Relaxed structures from a DFT study of interstitial H near the interface of h-BN on monolayer MoS2

They can include metastable forms and reference structures, such as a clean host or a free molecule. Learned potentials proposed many of the starting structures, and made any amorphous part.

A periodic cell (B252HMo52N252S104, charge -1), relaxed in HSE06+D3(BJ):
661
Lattice="11.4385 19.8119 0 -11.4384 19.8119 0 0 0 16.3476" pbc="T T T"
S -1.112 2.374 1.548
S 1.085 4.658 1.549
S -1.989 5.418 1.548
S 3.281 6.942 1.548
S 0.204 7.701 1.548
S -0.675 10.745 1.55
S 8.129 19.899 1.55
S -9.473 21.422 1.549
S -7.28 23.711 1.547
S -5.081 25.996 1.55
S 6.372 25.992 1.548
S -2.877 28.285 1.549
S -5.956 29.041 1.549
S 5.486 29.037 1.549
S -0.677 30.569 1.549
S 1.52 32.85 1.549
S -2.869 8.462 1.551
S 2.401 9.985 1.552
S -3.754 11.508 1.552
S -6.836 12.271 1.552
S 4.607 12.275 1.553
S 1.524 13.022 1.552
S -1.555 13.79 1.561
S -4.642 14.549 1.552
S 6.808 14.561 1.551
S -7.719 15.319 1.554
S 3.727 15.313 1.564
S 0.655 16.059 1.56
S -2.454 16.828 1.56
S 9.004 16.845 1.551
S -5.523 17.6 1.56
S 5.932 17.608 1.559
S -8.598 18.369 1.55
S 2.862 18.362 1.561
S -0.232 19.129 1.631
S -3.336 19.901 1.558
S -6.405 20.66 1.556
S 5.05 20.659 1.558
S 1.985 21.438 1.56
S -1.124 22.209 1.558
S 7.252 22.946 1.552
S -4.203 22.951 1.554
S 4.174 23.715 1.552
S 1.089 24.482 1.555
S -1.998 25.245 1.552
S 3.289 26.758 1.551
S 0.2 27.525 1.55
S 2.4 29.804 1.55
S -3.754 31.329 1.55
S -1.554 33.612 1.551
S 0.645 35.893 1.55
S -0.233 38.945 1.552
Mo 0.206 1.104 3.081
Mo -0.673 4.149 3.081
Mo 1.524 6.436 3.081
Mo -1.55 7.191 3.081
Mo 3.723 8.717 3.082
Mo 0.641 9.475 3.082
Mo -2.432 10.24 3.083
Mo -5.515 10.998 3.082
Mo 5.925 11.003 3.083
Mo 2.845 11.76 3.085
Mo -0.233 12.513 3.086
Mo -3.323 13.281 3.085
Mo -6.399 14.044 3.084
Mo 5.054 14.048 3.087
Mo 1.963 14.785 3.092
Mo -1.114 15.569 3.091
Mo -4.21 16.313 3.09
Mo 7.251 16.332 3.085
Mo -7.285 17.1 3.085
Mo 4.176 17.095 3.092
Mo 1.14 17.796 3.105
Mo -2.072 18.597 3.099
Mo 9.445 18.625 3.083
Mo -5.091 19.386 3.088
Mo 6.377 19.394 3.085
Mo -8.164 20.148 3.082
Mo 3.297 20.145 3.09
Mo 0.222 20.991 3.095
Mo -2.889 21.682 3.086
Mo 8.572 21.674 3.082
Mo -5.965 22.448 3.082
Mo 5.493 22.441 3.083
Mo -9.035 23.2 3.081
Mo 2.419 23.218 3.086
Mo -0.677 23.985 3.086
Mo -3.763 24.731 3.081
Mo 7.692 24.726 3.081
Mo -6.841 25.484 3.081
Mo 4.615 25.488 3.081
Mo 1.526 26.259 3.082
Mo -1.561 27.02 3.081
Mo -4.638 27.775 3.081
Mo 6.807 27.768 3.081
Mo 3.726 28.535 3.081
Mo 0.641 29.3 3.081
Mo -2.435 30.062 3.081
Mo 2.839 31.581 3.082
Mo -0.237 32.342 3.082
Mo -3.313 33.104 3.083
Mo 1.959 34.622 3.083
Mo -1.113 35.389 3.083
Mo 1.084 37.671 3.082
S -0.236 19.137 4.509
S -1.111 2.375 4.614
S 1.085 4.658 4.612
S -1.989 5.418 4.614
S 3.282 6.941 4.614
S 0.203 7.7 4.615
S -2.87 8.46 4.612
S 2.401 9.982 4.614
S -0.675 10.741 4.617
S -3.755 11.505 4.615
S -6.837 12.269 4.614
S 4.609 12.272 4.616
S 1.523 13.014 4.622
S -1.557 13.783 4.613
S -4.646 14.543 4.62
S 6.811 14.56 4.618
S -7.721 15.318 4.613
S 3.732 15.308 4.617
S 0.653 16.041 4.63
S -2.462 16.815 4.624
S 9.006 16.846 4.615
S -5.529 17.599 4.614
S 5.941 17.609 4.615
S -8.6 18.37 4.616
S 2.881 18.366 4.628
S -3.35 19.911 4.622
S 8.132 19.9 4.616
S -6.41 20.665 4.612
S 5.056 20.662 4.613
S -9.474 21.423 4.614
S 1.997 21.447 4.617
S -1.132 22.224 4.617
S 7.253 22.948 4.612
S -4.206 22.955 4.612
S -7.281 23.712 4.615
S 4.179 23.719 4.614
S 1.09 24.487 4.613
S -2.001 25.25 4.612
S -5.082 25.996 4.612
S 6.372 25.992 4.613
S 3.289 26.759 4.611
S 0.199 27.525 4.612
S -2.878 28.285 4.613
S -5.956 29.04 4.614
S 5.486 29.036 4.614
S 2.4 29.804 4.612
S -0.677 30.568 4.614
S -3.753 31.328 4.614
S 1.52 32.849 4.615
S -1.553 33.611 4.614
S 0.645 35.894 4.615
S -0.233 38.946 4.612
H -0.264 19.153 5.883
B 1.573 2.734 7.926
B -0.877 3.206 7.935
N 0.484 3.678 7.921
N -1.966 4.149 7.911
B 0.758 5.093 7.897
B -1.694 5.565 7.892
N 2.12 5.566 7.904
N -0.332 6.037 7.887
N -2.783 6.51 7.903
B 2.393 6.981 7.929
B -0.058 7.452 7.894
B -2.511 7.925 7.912
N 1.304 7.924 7.923
N -1.149 8.396 7.898
B 1.577 9.338 7.939
B -0.876 9.811 7.902
B -3.329 10.283 7.942
N 0.487 10.282 7.914
N -1.967 10.755 7.908
B 0.759 11.696 7.909
B -1.694 12.169 7.894
N 2.121 12.167 7.934
B -4.146 12.64 7.93
N -0.331 12.641 7.886
B 7.294 12.64 7.927
B -6.597 13.111 7.939
N -2.784 13.113 7.901
B 4.843 13.11 7.94
N -5.235 13.584 7.926
B 2.393 13.582 7.915
N 6.204 13.583 7.924
N -7.686 14.055 7.914
B -0.059 14.055 7.894
N 3.754 14.054 7.917
B -2.511 14.527 7.9
N 1.303 14.527 7.903
B -4.963 14.998 7.901
N -1.148 15.001 7.904
B 6.478 14.998 7.901
B -7.414 15.471 7.895
N -3.6 15.471 7.907
B 4.028 15.469 7.896
N 7.84 15.471 7.907
N -6.051 15.943 7.89
B 1.578 15.94 7.916
N 5.388 15.942 7.892
N -8.503 16.416 7.905
B -0.876 16.412 7.933
N 2.937 16.415 7.906
B -3.33 16.885 7.926
N 0.486 16.887 7.941
B 8.113 16.886 7.932
B -5.78 17.358 7.895
B 5.663 17.357 7.899
B -8.232 17.831 7.915
N -4.416 17.829 7.92
B 3.212 17.828 7.913
N 7.023 17.83 7.927
N -6.869 18.302 7.899
B 0.767 18.294 7.942
N 4.571 18.301 7.901
B -1.703 18.77 7.949
N 2.12 18.773 7.94
B -4.147 19.244 7.933
N -0.331 19.244 7.88
B 7.296 19.244 7.941
B -6.597 19.717 7.901
B 4.845 19.717 7.902
B -9.049 20.189 7.942
N -5.233 20.187 7.911
B 2.394 20.19 7.929
N 6.205 20.188 7.913
N -7.686 20.66 7.908
B -0.058 20.671 7.945
N 3.752 20.66 7.903
N 1.301 21.132 7.944
B -4.962 21.603 7.902
B 6.478 21.603 7.905
B -7.414 22.075 7.892
N -3.599 22.074 7.922
B 4.026 22.076 7.89
N 7.839 22.074 7.929
N -6.05 22.546 7.881
N 5.388 22.547 7.882
B 1.575 22.551 7.919
N -8.503 23.018 7.897
B -0.876 23.022 7.928
N 2.936 23.019 7.896
B -3.328 23.491 7.906
N 0.485 23.49 7.916
B 8.111 23.49 7.909
B -5.778 23.963 7.891
N -1.966 23.962 7.909
B 5.66 23.963 7.891
B -8.229 24.434 7.898
N -4.416 24.434 7.898
B 3.21 24.436 7.899
N 7.022 24.435 7.898
N -6.867 24.906 7.905
B 0.759 24.908 7.895
N 4.571 24.907 7.906
B -1.693 25.379 7.892
N 2.12 25.378 7.905
N -0.331 25.849 7.887
B -4.145 25.85 7.915
B 7.294 25.851 7.915
B -6.595 26.322 7.943
N -2.783 26.322 7.905
B 4.844 26.323 7.943
B 2.394 26.794 7.929
B -0.058 27.266 7.894
B -2.511 27.737 7.913
N 1.304 27.736 7.922
N -1.149 28.208 7.897
B 1.576 29.152 7.936
B -0.876 29.623 7.899
B -3.328 30.095 7.941
N 0.486 30.094 7.91
N -1.967 30.566 7.905
B 0.758 31.509 7.903
B -1.694 31.981 7.891
N 2.12 31.98 7.928
N -0.331 32.453 7.881
N -2.783 32.924 7.898
B 2.391 33.396 7.91
B -0.059 33.868 7.891
B -2.51 34.34 7.899
N 1.302 34.34 7.898
N -1.148 34.813 7.905
B 1.574 35.756 7.916
B -0.876 36.228 7.943
B -0.06 0.848 7.989
N 3.755 7.453 7.968
N -3.601 8.869 7.953
B 4.027 8.867 7.992
N 5.388 9.339 8.01
N 2.938 9.81 7.984
B -5.779 10.754 7.991
B 5.66 10.753 7.991
N -4.418 11.226 7.967
B 3.21 11.224 7.97
N 4.571 11.696 7.984
N -1.965 17.358 7.95
N 9.474 17.359 7.97
N -9.32 18.774 7.955
B 9.746 18.773 7.992
N 11.106 19.245 8.009
N -2.782 19.715 7.963
N 8.656 19.716 7.984
N -10.138 21.132 7.965
B -2.512 21.132 7.951
B 8.928 21.131 7.967
N -1.148 21.603 7.96
N 10.289 21.603 7.981
N -5.233 26.793 7.954
N 6.205 26.794 7.953
N 3.755 27.265 7.968
B -4.961 28.208 7.976
B 6.477 28.209 7.975
N -3.6 28.68 7.954
B 4.027 28.68 7.991
N 5.388 29.152 8.009
N 2.937 29.623 7.981
N -4.418 31.037 7.965
B 3.209 31.037 7.966
N 4.57 31.509 7.983
N 0.485 36.7 7.954
B 0.757 38.114 7.976
N 0.759 18.301 11.245
N -1.692 18.773 11.244
B -0.33 19.245 11.249
B -2.782 19.717 11.25
N 2.393 20.188 11.25
N -0.058 20.66 11.244
N -2.509 21.132 11.249
B 1.304 21.132 11.25
B -1.148 21.604 11.249
N -0.058 0.848 11.257
N 1.576 2.735 11.256
N -0.875 3.207 11.256
B 0.487 3.679 11.256
B -1.964 4.15 11.256
N 0.759 5.094 11.255
N -1.692 5.565 11.256
B 2.12 5.565 11.256
B -0.33 6.037 11.256
B -2.781 6.508 11.256
N 2.393 6.98 11.256
N -0.058 7.452 11.256
B 3.755 7.452 11.256
N -2.509 7.924 11.256
B 1.304 7.924 11.257
B -1.148 8.395 11.257
B -3.598 8.867 11.257
N 4.027 8.867 11.257
N 1.576 9.339 11.257
B 5.389 9.339 11.257
N -0.875 9.81 11.257
B 2.938 9.81 11.258
N -3.326 10.282 11.257
B 0.486 10.282 11.258
N -5.777 10.754 11.257
B -1.965 10.754 11.258
N 5.661 10.754 11.258
B -4.416 11.225 11.258
N 3.21 11.226 11.259
N 0.759 11.697 11.259
B 4.572 11.697 11.259
N -1.692 12.169 11.258
B 2.121 12.169 11.259
N -4.143 12.641 11.258
B -0.331 12.64 11.259
N 7.295 12.641 11.258
N -6.594 13.113 11.258
B -2.782 13.112 11.258
N 4.844 13.113 11.259
B -5.233 13.584 11.258
N 2.393 13.584 11.259
B 6.206 13.584 11.259
B -7.684 14.056 11.258
N -0.058 14.056 11.258
B 3.755 14.056 11.259
N -2.509 14.528 11.257
B 1.304 14.527 11.258
N -4.96 15 11.258
B -1.148 14.999 11.256
N 6.478 15 11.259
N -7.411 15.471 11.258
B -3.599 15.471 11.257
N 4.027 15.471 11.258
B 7.84 15.471 11.258
B -6.05 15.943 11.258
N 1.576 15.943 11.255
B 5.389 15.943 11.259
B -8.501 16.414 11.258
N -0.875 16.414 11.251
B 2.938 16.414 11.256
N -3.326 16.886 11.253
B 0.487 16.886 11.252
N 8.112 16.886 11.258
N -5.777 17.358 11.256
B -1.965 17.357 11.251
N 5.661 17.358 11.258
B 9.474 17.358 11.258
N -8.228 17.83 11.257
B -4.416 17.83 11.255
N 3.21 17.83 11.254
B 7.023 17.83 11.258
B -6.867 18.301 11.257
B 4.572 18.301 11.257
B -9.318 18.773 11.257
B 2.122 18.773 11.251
N 9.746 18.773 11.257
N -4.143 19.245 11.252
N 7.295 19.245 11.258
B 11.108 19.245 11.257
N -6.594 19.717 11.256
N 4.844 19.716 11.256
B 8.657 19.717 11.258
N -9.045 20.188 11.257
B -5.233 20.188 11.255
B 6.206 20.188 11.257
B -7.684 20.66 11.257
B 3.755 20.66 11.254
B -10.135 21.132 11.257
N 8.929 21.132 11.257
N -4.96 21.603 11.254
N 6.478 21.603 11.257
B 10.291 21.604 11.257
N -7.411 22.075 11.256
B -3.599 22.076 11.253
N 4.027 22.075 11.254
B 7.84 22.075 11.257
B -6.05 22.547 11.256
N 1.576 22.547 11.251
B 5.389 22.547 11.256
B -8.501 23.019 11.256
N -0.875 23.019 11.25
B 2.938 23.019 11.254
N -3.326 23.49 11.254
B 0.487 23.491 11.252
N 8.112 23.49 11.256
N -5.777 23.962 11.255
B -1.965 23.962 11.254
N 5.661 23.962 11.256
N -8.228 24.434 11.256
B -4.416 24.434 11.255
N 3.21 24.434 11.255
B 7.023 24.434 11.256
B -6.867 24.906 11.256
N 0.759 24.905 11.254
B 4.572 24.905 11.256
N -1.692 25.377 11.255
B 2.121 25.377 11.255
N -4.143 25.849 11.255
B -0.33 25.849 11.255
N 7.296 25.849 11.255
N -6.594 26.32 11.256
B -2.782 26.321 11.255
N 4.844 26.32 11.256
B -5.233 26.792 11.256
N 2.393 26.792 11.255
B 6.206 26.792 11.256
N -0.058 27.264 11.255
B 3.755 27.264 11.256
N -2.509 27.735 11.256
B 1.304 27.736 11.256
N -4.96 28.207 11.256
B -1.147 28.207 11.256
N 6.478 28.207 11.256
B -3.599 28.679 11.256
N 4.027 28.679 11.256
N 1.576 29.151 11.256
B 5.389 29.151 11.257
N -0.875 29.622 11.256
B 2.938 29.622 11.257
N -3.326 30.094 11.256
B 0.487 30.094 11.257
B -1.964 30.566 11.257
B -4.415 31.038 11.257
N 3.21 31.038 11.257
N 0.759 31.509 11.257
B 4.572 31.509 11.258
N -1.692 31.981 11.257
B 2.121 31.981 11.258
B -0.33 32.453 11.257
B -2.781 32.925 11.257
N 2.393 33.396 11.258
N -0.058 33.868 11.257
N -2.509 34.34 11.258
B 1.304 34.34 11.258
B -1.147 34.811 11.257
N 1.576 35.755 11.257
N -0.875 36.226 11.257
B 0.487 36.698 11.257
N 0.759 38.113 11.257
B -0.058 0.848 14.523
N 3.757 7.454 14.544
B 4.029 8.868 14.522
N 5.39 9.34 14.503
N 2.939 9.811 14.532
B -5.777 10.755 14.524
B 5.662 10.755 14.524
N -4.416 11.226 14.549
B 3.212 11.226 14.549
N 4.572 11.697 14.534
N 9.476 17.359 14.546
B -1.691 18.774 14.535
B 9.748 18.774 14.523
N -0.329 19.246 14.521
N 11.109 19.246 14.504
N -2.78 19.717 14.54
N 8.659 19.717 14.532
B -0.058 20.661 14.536
N -10.135 21.132 14.548
B 8.931 21.132 14.547
N -1.147 21.603 14.539
N 10.292 21.603 14.532
N 3.757 27.266 14.544
B -4.96 28.209 14.536
B 6.479 28.209 14.537
B 4.029 28.68 14.522
N 5.39 29.152 14.503
N 2.939 29.623 14.531
N -4.416 31.038 14.549
B 3.211 31.038 14.548
N 4.572 31.509 14.533
B 0.759 38.115 14.538
B 1.576 2.735 14.586
B -0.875 3.206 14.576
N 0.487 3.678 14.591
N -1.964 4.15 14.601
B 0.76 5.094 14.614
B -1.692 5.566 14.619
N 2.122 5.566 14.607
N -0.329 6.038 14.624
N -2.781 6.51 14.608
B 2.395 6.981 14.583
B -0.056 7.453 14.617
B -2.509 7.926 14.599
N 1.306 7.925 14.589
N -1.147 8.397 14.615
N -3.598 8.869 14.559
B 1.578 9.339 14.576
B -0.874 9.812 14.613
B -3.327 10.283 14.572
N 0.489 10.283 14.603
N -1.965 10.755 14.608
B 0.761 11.697 14.611
B -1.692 12.17 14.625
N 2.122 12.169 14.588
B -4.143 12.641 14.589
N -0.329 12.641 14.635
B 7.295 12.641 14.588
B -6.594 13.112 14.579
N -2.781 13.113 14.619
B 4.845 13.112 14.58
N -5.233 13.584 14.593
B 2.394 13.584 14.608
N 6.206 13.584 14.594
N -7.683 14.056 14.603
B -0.057 14.057 14.628
N 3.756 14.056 14.606
B -2.508 14.529 14.62
N 1.305 14.529 14.621
B -4.96 15 14.618
N -1.146 15.001 14.615
B 6.479 15 14.618
B -7.411 15.472 14.622
N -3.597 15.472 14.613
B 4.028 15.472 14.626
N 7.841 15.472 14.61
N -6.049 15.943 14.628
B 1.577 15.944 14.606
N 5.39 15.943 14.629
N -8.5 16.416 14.61
B -0.874 16.416 14.58
N 2.938 16.416 14.616
B -3.324 16.887 14.59
N 0.488 16.888 14.57
B 8.115 16.887 14.586
B -5.776 17.359 14.622
N -1.963 17.359 14.555
B 5.663 17.359 14.622
B -8.228 17.831 14.601
N -4.413 17.831 14.595
B 3.211 17.831 14.607
N 7.025 17.831 14.592
N -6.866 18.303 14.617
B 0.76 18.303 14.552
N 4.573 18.303 14.62
N -9.318 18.775 14.56
N 2.121 18.775 14.569
B -4.141 19.246 14.581
B 7.298 19.245 14.577
B -6.594 19.718 14.615
B 4.845 19.718 14.617
B -9.046 20.189 14.572
N -5.231 20.189 14.605
B 2.393 20.19 14.579
N 6.208 20.189 14.604
N -7.684 20.661 14.607
N 3.755 20.661 14.611
B -2.508 21.132 14.554
N 1.304 21.132 14.556
B -4.959 21.604 14.612
B 6.48 21.604 14.61
B -7.411 22.076 14.622
N -3.597 22.075 14.589
B 4.028 22.076 14.624
N 7.842 22.075 14.585
N -6.049 22.547 14.632
B 1.576 22.547 14.591
N 5.39 22.548 14.633
N -8.501 23.019 14.615
B -0.875 23.018 14.582
N 2.938 23.019 14.618
B -3.325 23.491 14.607
N 0.487 23.49 14.595
B 8.113 23.49 14.604
B -5.776 23.963 14.622
N -1.964 23.962 14.604
B 5.662 23.963 14.622
B -8.227 24.435 14.614
N -4.414 24.435 14.616
B 3.211 24.435 14.615
N 7.024 24.435 14.615
N -6.865 24.907 14.607
B 0.76 24.906 14.617
N 4.573 24.908 14.608
B -1.692 25.378 14.621
N 2.122 25.378 14.608
N -0.329 25.85 14.626
B -4.143 25.851 14.597
B 7.296 25.851 14.597
B -6.593 26.322 14.569
N -2.781 26.322 14.608
B 4.846 26.323 14.569
N -5.231 26.794 14.557
B 2.395 26.794 14.584
N 6.207 26.795 14.558
B -0.056 27.265 14.618
B -2.509 27.738 14.598
N 1.306 27.737 14.59
N -1.147 28.209 14.614
N -3.598 28.681 14.558
B 1.578 29.151 14.576
B -0.874 29.624 14.613
B -3.326 30.095 14.571
N 0.489 30.094 14.603
N -1.965 30.567 14.607
B 0.761 31.51 14.61
B -1.692 31.982 14.623
N 2.122 31.981 14.586
N -0.329 32.453 14.633
N -2.781 32.925 14.617
B 2.394 33.396 14.606
B -0.057 33.869 14.623
B -2.508 34.341 14.616
N 1.305 34.341 14.616
N -1.146 34.813 14.61
B 1.576 35.757 14.599
B -0.874 36.228 14.572
N 0.488 36.7 14.56
